Relaxed structures from a DFT study of Cl substituting for Si at the coincidence interface of B20 CoSi(001) with Ti(0001)

They can include metastable forms and reference structures, such as a clean host or a free molecule. Learned potentials proposed many of the starting structures, and made any amorphous part.

A periodic cell (ClCo72Si71Ti60), relaxed in r2SCAN with the first 39 atoms held:
204
Lattice="8.7644 0 0 -4.3822 13.1466 0 -0.5568 0.8516 22.4265" pbc="T T T"
Ti 0.111 4.222 18.52
Ti 4.551 6.603 18.522
Ti 4.428 11.947 18.452
Ti 4.497 1.356 18.684
Ti 0.084 9.249 18.672
Ti 2.911 4.484 18.986
Ti -1.334 6.698 18.956
Ti -2.708 9.281 19.018
Ti 7.466 1.507 19.138
Ti 1.796 1.921 19.108
Ti 3.014 9.566 19.143
Ti 6.134 4.07 19.152
Ti 1.827 7.018 19.178
Ti 1.752 12.111 19.162
Ti -1.797 12.254 19.228
Si -0.18 3.221 20.836
Si 4.22 3.202 20.804
Co 0.727 5.451 20.755
Co 5.112 5.558 20.763
Si 4.209 7.787 20.784
Co 0.681 0.978 20.904
Co 5.21 1.097 20.881
Si -0.12 7.792 20.871
Co 0.829 9.996 20.851
Co 5.079 10.062 20.914
Si 4.046 12.08 20.899
Si -0.081 12.095 21.037
Si 2.914 1.052 21.503
Si -1.48 5.448 21.462
Si 2.891 5.506 21.492
Si -1.456 9.915 21.501
Co 2.01 3.299 21.65
Co -2.36 7.752 21.628
Co 6.377 3.297 21.727
Co 2.012 7.764 21.725
Si 7.277 1.048 21.767
Si 2.903 9.891 21.763
Co -2.349 12.098 21.817
Co 1.991 12.1 21.922
Co 0.378 5.905 0.525
Co 4.766 5.934 0.512
Co 0.416 1.525 0.602
Co 4.75 1.503 0.557
Si 1.257 3.766 0.564
Si 5.624 3.776 0.571
Si 1.247 8.158 0.649
Si 5.658 8.173 0.616
Co 0.373 10.264 0.667
Co 4.775 10.334 0.683
Si -3.117 12.52 0.715
Si 1.23 12.539 0.734
Si 2.627 1.564 1.42
Co 3.502 3.703 1.44
Si -1.764 5.94 1.351
Si 2.629 5.935 1.392
Si 6.998 1.573 1.454
Co -0.877 3.701 1.458
Co -0.887 8.085 1.492
Co 3.511 8.088 1.515
Si -1.755 10.322 1.488
Si 2.631 10.328 1.547
Co -0.885 12.48 1.557
Co 3.501 12.484 1.587
Co 1.308 4.61 2.73
Co 5.685 4.617 2.723
Co 1.31 0.254 2.829
Co 5.685 0.254 2.831
Si 0.428 2.383 2.823
Si 4.804 2.383 2.816
Si 0.431 6.747 2.783
Si 4.827 6.753 2.79
Co 1.303 8.991 2.805
Co 5.687 8.997 2.796
Si 0.43 11.152 2.885
Si 4.824 11.157 2.895
Si -0.942 4.559 3.592
Si 3.449 4.555 3.595
Co -1.808 6.798 3.65
Si -0.932 8.946 3.644
Si 3.441 0.185 3.687
Si 7.82 0.188 3.706
Co 2.58 2.414 3.687
Co 6.953 2.416 3.694
Co 2.576 6.796 3.654
Si 3.457 8.945 3.663
Co -1.803 11.193 3.737
Co 2.575 11.195 3.754
Co 0.386 5.869 4.913
Co 4.773 5.872 4.922
Co 0.382 1.493 4.991
Co 4.769 1.494 4.99
Si 1.25 3.723 4.976
Si 5.629 3.726 4.988
Si 1.264 8.116 4.997
Si 5.647 8.118 5.009
Co 0.386 10.263 5.003
Co 4.772 10.267 5.011
Si -3.129 12.501 5.084
Si 1.257 12.506 5.087
Co -0.885 3.668 5.84
Co 3.502 3.657 5.844
Si -1.757 5.914 5.775
Si 2.637 5.902 5.769
Si 2.622 1.528 5.859
Si 6.994 1.537 5.876
Co -0.886 8.071 5.851
Co 3.503 8.06 5.859
Si -1.752 10.313 5.87
Si 2.643 10.31 5.878
Co -0.88 12.447 5.943
Co 3.492 12.45 5.973
Co 1.316 4.578 7.085
Co 5.692 4.594 7.098
Si 0.443 6.731 7.112
Co 1.329 8.972 7.14
Si 0.409 2.334 7.236
Si 4.83 6.739 7.172
Co -3.06 8.973 7.16
Co -3.065 13.355 7.225
Si 4.817 2.354 7.278
Si 0.453 11.127 7.278
Si 4.819 11.116 7.314
Co 1.307 13.362 7.253
Si -0.965 4.525 7.945
Si 3.469 4.537 7.955
Co 2.596 6.726 7.97
Co -1.806 6.796 7.992
Si -0.923 8.906 8.009
Si 3.485 8.872 8.035
Co 2.592 2.401 8.073
Co 6.939 2.424 8.079
Co -1.792 11.14 8.135
Si -0.941 13.294 8.113
Co 2.598 11.097 8.156
Si 3.399 13.297 8.165
Co 0.367 5.84 9.173
Si 1.269 3.742 9.328
Co 4.792 5.81 9.267
Si 1.292 8.027 9.299
Co 0.399 1.451 9.387
Co 4.825 10.106 9.435
Co 0.424 10.155 9.374
Co 4.696 1.447 9.456
Si 5.644 3.659 9.629
Si 5.704 7.984 9.589
Si -3.112 12.41 9.589
Si 1.294 12.435 9.585
Si -1.729 5.836 10.065
Co -0.805 3.754 10.161
Co 3.421 3.806 10.196
Si 2.418 5.837 10.183
Co 3.473 7.821 10.18
Co -0.776 7.913 10.219
Si -1.689 10.099 10.219
Si 2.575 1.553 10.307
Si 2.61 10.032 10.32
Co 3.535 12.108 10.365
Co -0.919 12.437 10.367
Cl 7.617 1.812 11.084
Ti 1.371 3.244 11.94
Ti 5.33 5.582 11.888
Ti 1.349 8.289 11.904
Ti 1.454 13.573 11.926
Ti 0.102 5.747 11.953
Ti 0.23 10.888 11.964
Ti -3.954 13.539 11.96
Ti 4.327 2.889 12.122
Ti 4.394 8.468 12.122
Ti -2.973 11.077 12.133
Ti -1.453 8.589 12.418
Ti 7.214 3.593 12.604
Ti 2.86 5.87 12.632
Ti 3.051 11.294 12.569
Ti -1.2 13.56 12.569
Ti -1.555 6.401 14.167
Ti 7.382 1.222 14.285
Ti 2.931 3.791 14.339
Ti 2.835 9.098 14.283
Ti 1.358 1.618 14.354
Ti 5.491 4.292 14.416
Ti 1.116 6.933 14.353
Ti -3.2 9.527 14.382
Ti -1.441 11.658 14.407
Ti 1.203 12.164 14.379
Ti 0.271 4.285 14.578
Ti 4.58 6.945 14.625
Ti 0.209 9.553 14.644
Ti 4.685 1.623 14.716
Ti -4.102 12.2 14.69
Ti 2.814 5.735 16.407
Ti -1.583 8.294 16.442
Ti 7.204 3.061 16.454
Ti 2.778 10.954 16.466
Ti -1.543 13.578 16.568
Ti 1.849 3.129 16.708
Ti 6.257 5.667 16.697
Ti 0.182 6.198 16.737
Ti 1.832 8.383 16.746
Ti 0.191 0.946 16.772
Ti 4.473 8.789 16.803
Ti -2.523 10.943 16.786
Ti 1.92 13.599 16.766
Ti 4.505 3.529 16.881
Ti 0.123 11.438 16.893

A periodic cell (ClCo72Si71Ti60), relaxed in r2SCAN with the first 39 atoms held:
204
Lattice="8.7644 0 0 -4.3822 13.1466 0 -0.5568 0.8516 22.4265" pbc="T T T"
Ti 0.111 4.222 18.52
Ti 4.551 6.603 18.522
Ti 4.428 11.947 18.452
Ti 4.497 1.356 18.684
Ti 0.084 9.249 18.672
Ti 2.911 4.484 18.986
Ti -1.334 6.698 18.956
Ti -2.708 9.281 19.018
Ti 7.466 1.507 19.138
Ti 1.796 1.921 19.108
Ti 3.014 9.566 19.143
Ti 6.134 4.07 19.152
Ti 1.827 7.018 19.178
Ti 1.752 12.111 19.162
Ti -1.797 12.254 19.228
Si -0.18 3.221 20.836
Si 4.22 3.202 20.804
Co 0.727 5.451 20.755
Co 5.112 5.558 20.763
Si 4.209 7.787 20.784
Co 0.681 0.978 20.904
Co 5.21 1.097 20.881
Si -0.12 7.792 20.871
Co 0.829 9.996 20.851
Co 5.079 10.062 20.914
Si 4.046 12.08 20.899
Si -0.081 12.095 21.037
Si 2.914 1.052 21.503
Si -1.48 5.448 21.462
Si 2.891 5.506 21.492
Si -1.456 9.915 21.501
Co 2.01 3.299 21.65
Co -2.36 7.752 21.628
Co 6.377 3.297 21.727
Co 2.012 7.764 21.725
Si 7.277 1.048 21.767
Si 2.903 9.891 21.763
Co -2.349 12.098 21.817
Co 1.991 12.1 21.922
Co 0.371 5.917 0.527
Co 4.76 5.945 0.513
Co 0.407 1.539 0.604
Co 4.744 1.516 0.559
Si 1.252 3.777 0.565
Si 5.619 3.787 0.571
Si 1.242 8.169 0.647
Si 5.653 8.184 0.615
Co 0.365 10.276 0.668
Co 4.768 10.346 0.683
Si -3.122 12.533 0.713
Si 1.224 12.551 0.731
Si 2.619 1.586 1.421
Co 3.493 3.725 1.442
Si -1.771 5.959 1.353
Si 2.621 5.953 1.395
Si 6.99 1.594 1.455
Co -0.887 3.723 1.459
Co -0.896 8.105 1.491
Co 3.502 8.106 1.516
Si -1.763 10.342 1.489
Si 2.623 10.347 1.547
Co -0.895 12.504 1.555
Co 3.492 12.506 1.585
Co 1.294 4.639 2.732
Co 5.671 4.646 2.724
Co 1.294 0.287 2.825
Co 5.669 0.286 2.826
Si 0.416 2.416 2.824
Si 4.791 2.416 2.817
Si 0.418 6.774 2.784
Si 4.815 6.779 2.793
Co 1.288 9.018 2.801
Co 5.673 9.025 2.793
Si 0.415 11.181 2.88
Si 4.812 11.186 2.891
Si -0.957 4.596 3.595
Si 3.435 4.594 3.6
Si -0.948 8.982 3.64
Si 3.425 0.228 3.683
Si 7.806 0.229 3.698
Co 2.563 2.457 3.69
Co 6.936 2.46 3.696
Co -1.823 6.832 3.653
Co 2.561 6.832 3.655
Si 3.444 8.98 3.66
Co -1.819 11.234 3.732
Co 2.558 11.233 3.744
Co 0.361 5.912 4.919
Co 4.758 5.916 4.932
Co 0.359 1.545 4.994
Co 4.747 1.544 4.993
Si 1.229 3.77 4.987
Si 5.612 3.776 5.001
Si 1.244 8.16 4.992
Si 5.628 8.163 5.01
Co 0.36 10.311 4.999
Co 4.753 10.313 5.008
Si -3.145 12.553 5.08
Si 1.232 12.552 5.074
Si -1.781 5.962 5.785
Si 2.619 5.957 5.775
Co -0.91 8.126 5.846
Si 2.595 1.593 5.861
Si 6.974 1.589 5.874
Co -0.913 3.714 5.86
Co 3.482 3.733 5.853
Co 3.486 8.115 5.859
Si -1.779 10.372 5.869
Si 2.622 10.363 5.863
Co -0.913 12.512 5.943
Co 3.475 12.5 5.946
Co 1.283 4.653 7.09
Co 5.664 4.652 7.133
Si 0.42 6.797 7.112
Co 1.305 9.036 7.122
Co 1.28 0.277 7.233
Co 5.671 0.274 7.228
Si 4.799 6.794 7.184
Co -3.098 9.04 7.163
Si 0.392 2.403 7.258
Si 4.781 2.416 7.251
Si 0.413 11.19 7.257
Si 4.798 11.192 7.318
Co 2.566 2.48 8.017
Si -0.982 4.594 7.963
Si 3.429 4.602 8.006
Co 2.576 6.798 7.967
Co -1.828 6.867 7.988
Si -0.959 8.981 7.984
Si 3.458 8.972 8.024
Co 6.883 2.502 8.141
Co -1.835 11.219 8.142
Co 2.561 11.178 8.127
Si 3.404 13.341 8.109
Si -0.99 13.365 8.109
Co 0.337 5.913 9.181
Si 1.227 3.798 9.35
Co 4.761 5.92 9.324
Si 1.271 8.12 9.281
Co 0.372 10.212 9.325
Co 0.245 1.522 9.396
Co 4.74 1.497 9.428
Si 5.667 8.108 9.515
Co 4.768 10.251 9.462
Si 1.245 12.443 9.548
Si 5.642 3.811 9.615
Si -3.115 12.592 9.699
Si -1.728 5.983 10.085
Co 3.44 7.96 10.14
Si 2.391 5.957 10.168
Co -0.792 8.03 10.205
Si -1.764 10.159 10.221
Si 6.936 1.622 10.331
Co -0.856 3.769 10.277
Co 3.439 3.954 10.28
Si 2.541 10.174 10.304
Co 3.43 12.365 10.341
Co -0.866 12.355 10.352
Cl 3.128 1.843 10.822
Ti 0.147 5.651 11.933
Ti 1.424 8.259 11.886
Ti -0.01 0.516 12.047
Ti 1.405 3.121 11.959
Ti 5.516 5.389 11.953
Ti 0.146 10.778 11.982
Ti 4.453 8.427 12.091
Ti -3.032 11.218 12.128
Ti 1.306 13.324 12.064
Ti 4.771 2.752 12.181
Ti -1.402 8.519 12.415
Ti 7.448 3.228 12.525
Ti 2.975 5.862 12.577
Ti 3.01 11.141 12.616
Ti -1.392 13.518 12.587
Ti -1.469 6.368 14.191
Ti 7.254 1.11 14.317
Ti 1.231 1.576 14.323
Ti 3.001 3.727 14.285
Ti 1.183 6.852 14.316
Ti 2.895 8.992 14.3
Ti -3.154 9.49 14.335
Ti 5.642 4.177 14.396
Ti -1.413 11.595 14.421
Ti 1.188 12.055 14.446
Ti 0.308 4.25 14.593
Ti 4.672 6.859 14.59
Ti 4.626 1.549 14.736
Ti 0.252 9.466 14.663
Ti -4.112 12.137 14.701
Ti 2.852 5.697 16.371
Ti -1.568 8.266 16.45
Ti 7.239 3.02 16.485
Ti 2.781 10.908 16.475
Ti -1.569 13.549 16.573
Ti 1.883 3.108 16.692
Ti 6.283 5.634 16.693
Ti 0.212 6.175 16.73
Ti 0.197 0.924 16.793
Ti 1.858 8.341 16.752
Ti 4.496 8.752 16.787
Ti -2.528 10.909 16.789
Ti 1.91 13.563 16.794
Ti 4.522 3.506 16.859
Ti 0.115 11.405 16.912

A periodic cell (ClCo72Si71Ti60), relaxed in r2SCAN with the first 39 atoms held:
204
Lattice="8.7644 0 0 -4.3822 13.1466 0 -0.5568 0.8516 22.4265" pbc="T T T"
Ti 0.111 4.222 18.52
Ti 4.551 6.603 18.522
Ti 4.428 11.947 18.452
Ti 4.497 1.356 18.684
Ti 0.084 9.249 18.672
Ti 2.911 4.484 18.986
Ti -1.334 6.698 18.956
Ti -2.708 9.281 19.018
Ti 7.466 1.507 19.138
Ti 1.796 1.921 19.108
Ti 3.014 9.566 19.143
Ti 6.134 4.07 19.152
Ti 1.827 7.018 19.178
Ti 1.752 12.111 19.162
Ti -1.797 12.254 19.228
Si -0.18 3.221 20.836
Si 4.22 3.202 20.804
Co 0.727 5.451 20.755
Co 5.112 5.558 20.763
Si 4.209 7.787 20.784
Co 0.681 0.978 20.904
Co 5.21 1.097 20.881
Si -0.12 7.792 20.871
Co 0.829 9.996 20.851
Co 5.079 10.062 20.914
Si 4.046 12.08 20.899
Si -0.081 12.095 21.037
Si 2.914 1.052 21.503
Si -1.48 5.448 21.462
Si 2.891 5.506 21.492
Si -1.456 9.915 21.501
Co 2.01 3.299 21.65
Co -2.36 7.752 21.628
Co 6.377 3.297 21.727
Co 2.012 7.764 21.725
Si 7.277 1.048 21.767
Si 2.903 9.891 21.763
Co -2.349 12.098 21.817
Co 1.991 12.1 21.922
Co 0.373 5.917 0.529
Co 4.764 5.945 0.514
Co 0.411 1.541 0.604
Co 4.749 1.519 0.56
Si 1.254 3.779 0.565
Si 5.623 3.79 0.573
Si 1.244 8.171 0.646
Si 5.657 8.186 0.615
Co 0.369 10.277 0.667
Co 4.773 10.347 0.682
Si -3.117 12.535 0.711
Si 1.23 12.554 0.729
Si 2.625 1.589 1.418
Co 3.497 3.729 1.444
Si -1.771 5.961 1.355
Si 2.624 5.956 1.391
Si 6.996 1.598 1.454
Co -0.885 3.727 1.462
Co -0.896 8.106 1.491
Co 3.509 8.111 1.513
Si -1.758 10.344 1.488
Si 2.629 10.349 1.545
Co -0.889 12.507 1.552
Co 3.499 12.51 1.584
Co 1.296 4.642 2.737
Co 5.674 4.651 2.733
Co 1.303 0.292 2.823
Co 5.682 0.291 2.826
Si 0.423 2.419 2.82
Si 4.803 2.421 2.816
Si 0.416 6.779 2.779
Si 4.821 6.783 2.796
Co 1.293 9.023 2.799
Co 5.681 9.026 2.796
Si 0.426 11.185 2.874
Si 4.823 11.189 2.887
Si -0.955 4.601 3.601
Si 3.444 4.602 3.596
Co 2.564 6.848 3.63
Si -0.941 8.984 3.64
Si 3.439 0.233 3.676
Si 7.821 0.236 3.695
Co 2.575 2.461 3.688
Co 6.945 2.467 3.703
Co -1.821 6.833 3.665
Si 3.455 8.99 3.656
Co -1.807 11.238 3.727
Co 2.573 11.237 3.739
Co 0.361 5.923 4.922
Co 4.772 1.545 4.992
Co 0.377 1.554 4.995
Si 1.223 3.775 4.971
Si 5.628 3.788 5.021
Co 4.754 5.919 4.952
Si 1.252 8.174 4.985
Si 5.638 8.165 5.019
Co 0.373 10.321 4.994
Co 4.772 10.319 5.008
Si -3.129 12.557 5.073
Si 1.255 12.554 5.065
Si 2.588 6.008 5.713
Si 2.611 1.579 5.848
Co 3.478 3.708 5.844
Si -1.779 5.97 5.811
Si 7.002 1.589 5.872
Co -0.893 3.719 5.881
Co -0.896 8.13 5.851
Co 3.499 8.126 5.862
Si -1.762 10.38 5.862
Si 2.642 10.376 5.858
Co -0.893 12.521 5.931
Co 3.499 12.51 5.944
Co 1.303 4.637 7.096
Si 0.435 6.805 7.123
Co 1.324 9.052 7.111
Co 1.304 0.284 7.225
Si 4.857 2.349 7.233
Co 5.712 4.658 7.169
Si 4.84 6.834 7.245
Co -3.071 9.052 7.168
Si 0.442 11.202 7.241
Co 1.332 13.402 7.226
Si 0.399 2.398 7.273
Si 4.819 11.199 7.307
Cl 3.321 4.494 7.948
Si -0.968 4.606 8.002
Co 2.601 6.834 7.96
Co -1.794 6.89 8.024
Si -0.932 9.008 7.983
Si 3.479 8.996 8.017
Co 2.555 2.452 8.093
Co -1.813 11.244 8.124
Co 2.59 11.199 8.126
Si -0.936 13.364 8.108
Si 3.455 13.354 8.124
Co 6.946 2.492 8.159
Co 0.36 5.92 9.198
Si 1.303 8.159 9.258
Co 0.395 10.263 9.314
Co 4.759 1.535 9.438
Co 0.362 1.55 9.46
Co 4.871 6.027 9.548
Co 4.793 10.266 9.455
Si 1.19 3.8 9.563
Si 5.718 8.165 9.556
Si 1.264 12.475 9.557
Si 5.666 3.799 9.682
Si -3.101 12.535 9.686
Co 3.437 8.014 10.128
Co 3.423 3.917 10.243
Si 2.395 6.01 10.201
Si -1.678 6.055 10.155
Co -0.731 8.093 10.204
Si -1.721 10.22 10.216
Si 2.604 1.599 10.285
Si 6.96 1.602 10.323
Co -0.885 3.788 10.335
Si 2.556 10.201 10.305
Co 3.464 12.386 10.331
Co -0.875 12.491 10.341
Ti 1.443 8.24 11.863
Ti 4.44 2.761 12.04
Ti 5.563 5.351 11.979
Ti 0.172 5.597 11.96
Ti 0.187 10.778 11.968
Ti 0.015 0.526 12.052
Ti 1.411 3.044 12.092
Ti 4.457 8.381 12.109
Ti -3.057 11.163 12.133
Ti 1.277 13.379 12.08
Ti -1.403 8.507 12.398
Ti 7.343 3.169 12.512
Ti -1.441 13.563 12.53
Ti 3.004 5.816 12.57
Ti 3.002 11.159 12.622
Ti -1.493 6.345 14.19
Ti 7.259 1.093 14.327
Ti 2.943 3.733 14.317
Ti 1.179 6.833 14.312
Ti 2.89 8.991 14.291
Ti -3.155 9.478 14.338
Ti 1.228 1.553 14.388
Ti 5.582 4.138 14.391
Ti -1.416 11.609 14.384
Ti 1.185 12.05 14.437
Ti 0.245 4.226 14.607
Ti 4.657 6.839 14.609
Ti 0.243 9.461 14.64
Ti 4.6 1.535 14.704
Ti -4.118 12.123 14.71
Ti 2.842 5.702 16.394
Ti -1.571 8.257 16.447
Ti 7.212 3.011 16.49
Ti 2.773 10.904 16.476
Ti -1.573 13.54 16.582
Ti 1.863 3.105 16.709
Ti 6.276 5.62 16.692
Ti 0.204 6.168 16.729
Ti 1.848 8.338 16.742
Ti 0.182 0.913 16.805
Ti 4.493 8.749 16.788
Ti -2.528 10.903 16.781
Ti 1.892 13.557 16.79
Ti 4.508 3.496 16.858
Ti 0.108 11.397 16.9

A periodic cell (ClCo72Si71Ti60), relaxed in r2SCAN with the first 39 atoms held:
204
Lattice="8.7644 0 0 -4.3822 13.1466 0 -0.5568 0.8516 22.4265" pbc="T T T"
Ti 0.111 4.222 18.52
Ti 4.551 6.603 18.522
Ti 4.428 11.947 18.452
Ti 4.497 1.356 18.684
Ti 0.084 9.249 18.672
Ti 2.911 4.484 18.986
Ti -1.334 6.698 18.956
Ti -2.708 9.281 19.018
Ti 7.466 1.507 19.138
Ti 1.796 1.921 19.108
Ti 3.014 9.566 19.143
Ti 6.134 4.07 19.152
Ti 1.827 7.018 19.178
Ti 1.752 12.111 19.162
Ti -1.797 12.254 19.228
Si -0.18 3.221 20.836
Si 4.22 3.202 20.804
Co 0.727 5.451 20.755
Co 5.112 5.558 20.763
Si 4.209 7.787 20.784
Co 0.681 0.978 20.904
Co 5.21 1.097 20.881
Si -0.12 7.792 20.871
Co 0.829 9.996 20.851
Co 5.079 10.062 20.914
Si 4.046 12.08 20.899
Si -0.081 12.095 21.037
Si 2.914 1.052 21.503
Si -1.48 5.448 21.462
Si 2.891 5.506 21.492
Si -1.456 9.915 21.501
Co 2.01 3.299 21.65
Co -2.36 7.752 21.628
Co 6.377 3.297 21.727
Co 2.012 7.764 21.725
Si 7.277 1.048 21.767
Si 2.903 9.891 21.763
Co -2.349 12.098 21.817
Co 1.991 12.1 21.922
Co 0.366 5.91 0.529
Co 4.755 5.938 0.516
Co 0.404 1.534 0.605
Co 4.74 1.511 0.56
Si 1.246 3.771 0.567
Si 5.614 3.781 0.573
Si 1.236 8.159 0.65
Si 5.647 8.175 0.617
Co 0.361 10.268 0.667
Co 4.764 10.339 0.684
Si -3.126 12.525 0.712
Si 1.22 12.544 0.731
Si 2.614 1.576 1.422
Co 3.487 3.715 1.444
Si -1.779 5.948 1.357
Si 2.613 5.942 1.397
Si 6.984 1.584 1.456
Co -0.894 3.714 1.462
Co -0.903 8.091 1.494
Co 3.496 8.093 1.517
Si -1.769 10.328 1.489
Si 2.616 10.333 1.547
Co -0.9 12.491 1.554
Co 3.487 12.495 1.584
Co 1.281 4.625 2.736
Co 5.659 4.633 2.73
Co 1.286 0.272 2.824
Co 5.661 0.272 2.826
Si 0.407 2.402 2.826
Si 4.782 2.402 2.819
Si 0.403 6.756 2.793
Si 4.801 6.763 2.802
Co 1.277 8.999 2.805
Co 5.664 9.007 2.797
Si 0.406 11.162 2.88
Si 4.803 11.167 2.892
Si -0.973 4.577 3.605
Si 3.42 4.573 3.604
Si -0.961 8.955 3.647
Si 3.415 0.207 3.68
Si 7.797 0.21 3.696
Co 2.551 2.44 3.692
Co 6.927 2.444 3.7
Co -1.837 6.81 3.667
Co 2.545 6.808 3.663
Si 3.429 8.957 3.661
Co -1.828 11.209 3.733
Co 2.549 11.212 3.743
Co 0.337 5.884 4.933
Co 4.737 5.887 4.943
Co 0.347 1.524 4.992
Co 4.735 1.521 4.99
Si 1.207 3.748 4.999
Si 5.599 3.753 5.008
Si 1.22 8.126 5.002
Si 5.611 8.133 5.016
Co 0.346 10.284 4.998
Co 4.742 10.285 5.008
Si -3.157 12.526 5.071
Si 1.222 12.527 5.068
Si -1.804 5.935 5.816
Si 2.584 5.92 5.779
Si 2.584 1.557 5.857
Si 6.965 1.562 5.868
Co -0.934 3.702 5.886
Co 3.458 3.687 5.858
Co -0.931 8.089 5.862
Co 3.465 8.088 5.853
Si -1.79 10.336 5.872
Si 2.604 10.334 5.861
Co -0.92 12.477 5.93
Co 3.466 12.47 5.94
Co 1.24 4.612 7.123
Co 1.274 9.01 7.121
Si 0.378 2.381 7.248
Co 5.625 4.613 7.151
Si 0.358 6.745 7.157
Si 4.769 6.766 7.194
Co 5.653 9.001 7.168
Co -3.105 13.391 7.212
Co 1.275 13.383 7.219
Si 4.771 2.376 7.255
Si 0.403 11.157 7.256
Si 4.785 11.153 7.303
Co 2.519 6.781 7.935
Si -1.05 4.583 8.048
Si 3.377 4.569 7.967
Si -0.98 8.931 8.014
Si 3.427 8.944 8.008
Co 2.536 2.417 8.086
Co 6.917 2.42 8.107
Co -1.861 6.803 8.05
Co -1.846 11.188 8.132
Co 2.552 11.159 8.131
Si -0.972 13.32 8.097
Si 3.406 13.314 8.099
Co 0.258 5.88 9.285
Co 4.669 5.859 9.299
Si 1.231 8.093 9.272
Co 0.354 10.215 9.34
Co 0.333 1.488 9.403
Co 4.729 1.496 9.429
Si 1.163 3.758 9.423
Si 5.579 3.743 9.499
Si 5.655 8.08 9.499
Co 4.745 10.208 9.457
Si 1.226 12.434 9.559
Si -3.141 12.479 9.635
Si 2.408 5.92 10.078
Co 3.409 7.94 10.092
Si 2.565 1.523 10.248
Co 3.332 3.78 10.184
Co -0.824 7.994 10.216
Si -1.771 10.15 10.246
Si 6.93 1.569 10.292
Co -0.92 3.696 10.276
Si 2.524 10.16 10.31
Co 3.435 12.369 10.325
Co -0.916 12.456 10.333
Ti -2.033 5.858 10.578
Ti 0.454 5.507 11.883
Ti 1.382 8.208 11.857
Ti 0.083 0.593 11.97
Ti 4.638 2.845 11.966
Ti 1.491 3.016 12.034
Ti 4.357 8.677 11.997
Ti 0.173 10.793 11.963
Ti -3.057 11.24 12.132
Ti 1.275 13.377 12.066
Ti 3.328 5.776 12.362
Ti -1.465 8.552 12.443
Ti 2.983 0.485 12.533
Ti 7.487 3.209 12.504
Cl 5.612 6.625 12.575
Ti 3 11.231 12.614
Ti -1.275 6.381 14.234
Ti 7.277 1.126 14.293
Ti 3.01 3.79 14.257
Ti 5.635 4.231 14.293
Ti 1.388 6.816 14.269
Ti 2.909 9.076 14.309
Ti 1.245 1.584 14.377
Ti -3.172 9.599 14.397
Ti -1.398 11.656 14.379
Ti 1.186 12.088 14.442
Ti 4.636 1.617 14.647
Ti 0.314 4.245 14.6
Ti 0.268 9.459 14.62
Ti -4.111 12.186 14.721
Ti 4.703 7.002 14.781
Ti 7.233 3.037 16.437
Ti 2.893 5.708 16.431
Ti -1.57 8.271 16.427
Ti 2.772 10.938 16.485
Ti -1.544 13.573 16.561
Ti 1.897 3.129 16.692
Ti 6.313 5.627 16.67
Ti 0.239 6.175 16.699
Ti 1.868 8.352 16.732
Ti 0.198 0.944 16.802
Ti 4.548 3.513 16.818
Ti 4.497 8.815 16.84
Ti -2.509 10.951 16.794
Ti 1.902 13.587 16.781
Ti 0.116 11.41 16.896
